Relaxed surfaces of HgTaSe2 (P-6m2)

Miller indices refer to the conventional cell with roughly a = 3.4 Å, c = 9.0 Å. A slab's termination, or an adsorbate's site, needn't be the most stable one. Unless it was free, the lattice is the bulk crystal's, which may come from another functional.

A (0001) slab (2 Hg, 4 Se and 2 Ta atoms, net moment 1.5 μB), relaxed in r2SCAN+rVV10 with the first 3 atoms held:
8
Lattice="3.4195 0 0 -1.7098 2.9614 0 0 0 31.5172" pbc="T T F"
Hg 0 0 14.105
Se 0 0 17.412
Ta 0 1.974 19.086
Se 0 0 7.438
Ta 0 1.974 9.114
Se 0 0 10.79
Se 0 0 20.763
Hg 0 0 24.086
